Relaxed structures: Im-3m Fe(110) on P42/mnm ZnF2(100)

8 cells of Fe(110) on 3 of ZnF2(100), with [001] along [01-1]; the film is strained by +0.4% and −5.0% in the plane and +2.5% along its normal. The learned potential PET-MAD placed the film on the substrate, for up to three pairs of terminations. DFT then relaxed up to 6 Å on each side of the interface, with the rest of the substrate held and the rest of the film rigid, and the same atoms of each slab alone.

The interface (F48Fe48Zn24), relaxed in r2SCAN+rVV10:
120
Lattice="3.132 4.683 0 -6.264 4.683 0 0 0 43.2" pbc="T T F"
F -0.003 1.724 6.594
F -3.135 6.407 6.594
F -0.003 6.407 6.594
Zn -1.568 2.306 7.567
Zn -4.7 6.989 7.567
Zn -1.568 6.989 7.567
F -3.133 3.37 8.444
F -0.001 3.37 8.444
F -3.133 8.053 8.444
F -4.697 5.656 9.058
F -1.565 5.656 9.058
F 1.568 5.656 9.058
Zn 0.001 0.006 9.943
Zn -3.131 4.689 9.943
Zn 0.001 4.689 9.943
F -4.696 3.748 10.846
F -1.564 3.747 10.846
F 1.568 3.747 10.846
F 0 1.41 11.38
F -3.132 6.093 11.38
F 0 6.093 11.38
Zn -1.566 2.341 12.287
Zn 1.566 2.341 12.287
Zn -1.566 7.024 12.287
F -3.132 3.265 13.21
F 0 3.265 13.21
F -3.132 7.948 13.21
F -4.698 5.606 13.705
F -1.566 5.606 13.705
F 1.566 5.606 13.705
Zn 0 0 14.629
Zn -3.132 4.683 14.629
Zn 0 4.683 14.629
F -4.698 3.76 15.552
F -1.566 3.759 15.552
F 1.566 3.759 15.552
F 0 1.418 16.047
F -3.132 6.101 16.047
F 0 6.101 16.047
Zn -1.566 2.341 16.97
Zn 1.566 2.341 16.97
Zn -1.566 7.024 16.97
F -3.132 3.265 17.893
F 0 3.265 17.893
F -3.132 7.948 17.893
F -4.698 5.606 18.388
F -1.566 5.606 18.388
F 1.566 5.606 18.388
Zn 0 0 19.311
Zn -3.132 4.683 19.311
Zn 0 4.683 19.311
F -1.557 3.789 20.241
F -4.709 3.795 20.261
F 1.575 3.77 20.266
F -0.011 1.472 20.661
F -3.118 6.137 20.697
F 0.016 6.16 20.671
Zn -4.716 6.965 21.64
Zn -1.532 7.05 21.646
Zn -1.557 2.354 21.651
F 0.012 3.213 22.616
F -3.084 3.29 22.571
F -3.16 7.732 22.709
F -4.77 5.312 22.871
F 1.598 5.42 22.878
F -1.478 5.459 22.872
Zn -3.103 4.858 23.927
Zn 0.051 4.721 23.975
Zn -3.194 9.256 24.008
F 1.148 2.228 24.818
F -1.645 2.532 24.805
F -1.178 7.346 24.761
Fe -1.508 5.888 26.14
Fe 0.089 1.2 26.236
Fe -3.02 3.628 26.185
Fe -0.668 3.637 26.225
Fe 1.703 3.634 26.179
Fe 0.871 5.868 26.208
Fe -3.835 5.889 26.257
Fe -2.235 8.319 26.272
Fe -0.671 7.085 28.241
Fe -1.457 2.409 28.261
Fe 0.889 2.422 28.267
Fe -4.587 4.753 28.303
Fe -2.238 4.755 28.265
Fe 0.109 4.754 28.27
Fe 2.458 4.75 28.285
Fe -3.023 7.093 28.274
Fe 0.115 1.239 30.321
Fe -3.016 3.579 30.311
Fe -0.668 3.583 30.307
Fe 1.683 3.581 30.317
Fe -3.798 5.922 30.319
Fe -1.452 5.921 30.311
Fe 0.898 5.92 30.307
Fe -2.234 8.259 30.32
Fe -1.447 2.407 32.366
Fe 0.902 2.407 32.366
Fe -4.579 4.749 32.366
Fe -2.23 4.749 32.366
Fe 0.119 4.749 32.366
Fe 2.468 4.749 32.366
Fe -3.013 7.09 32.366
Fe -0.664 7.09 32.366
Fe 0.119 1.237 34.435
Fe -3.013 3.578 34.435
Fe -0.664 3.578 34.435
Fe 1.685 3.578 34.435
Fe -3.796 5.92 34.435
Fe -1.447 5.92 34.435
Fe 0.902 5.92 34.435
Fe -2.23 8.261 34.435
Fe -1.447 2.407 36.505
Fe 0.902 2.407 36.505
Fe -4.579 4.749 36.505
Fe -2.23 4.749 36.505
Fe 0.119 4.749 36.505
Fe 2.468 4.749 36.505
Fe -3.013 7.09 36.505
Fe -0.664 7.09 36.505

The strained slab of Im-3m Fe(110) alone (Fe48), relaxed in r2SCAN+rVV10:
48
Lattice="3.132 4.683 0 -6.264 4.683 0 0 0 24" pbc="T T F"
Fe 0.157 1.189 6.882
Fe -2.975 3.53 6.882
Fe -0.626 3.53 6.882
Fe 1.723 3.53 6.882
Fe -3.758 5.872 6.882
Fe -1.409 5.872 6.882
Fe 0.94 5.872 6.882
Fe -2.192 8.213 6.882
Fe -1.409 2.36 8.916
Fe 0.94 2.36 8.916
Fe -4.541 4.701 8.916
Fe -2.192 4.701 8.916
Fe 0.157 4.701 8.916
Fe 2.506 4.701 8.916
Fe -2.975 7.042 8.916
Fe -0.626 7.043 8.916
Fe 0.157 1.189 10.973
Fe -2.975 3.53 10.973
Fe -0.626 3.53 10.973
Fe 1.723 3.53 10.973
Fe -3.758 5.872 10.973
Fe -1.409 5.872 10.973
Fe 0.94 5.872 10.973
Fe -2.192 8.213 10.973
Fe -1.409 2.36 13.035
Fe 0.94 2.36 13.035
Fe -4.541 4.701 13.035
Fe -2.192 4.701 13.035
Fe 0.157 4.701 13.035
Fe 2.506 4.701 13.035
Fe -2.975 7.042 13.035
Fe -0.626 7.042 13.035
Fe 0.157 1.189 15.104
Fe -2.975 3.53 15.104
Fe -0.626 3.53 15.104
Fe 1.723 3.53 15.104
Fe -3.758 5.872 15.104
Fe -1.409 5.872 15.104
Fe 0.94 5.872 15.104
Fe -2.192 8.213 15.104
Fe -1.409 2.36 17.173
Fe 0.94 2.36 17.173
Fe -4.541 4.701 17.173
Fe -2.192 4.701 17.173
Fe 0.157 4.701 17.173
Fe 2.506 4.701 17.173
Fe -2.975 7.042 17.173
Fe -0.626 7.042 17.173
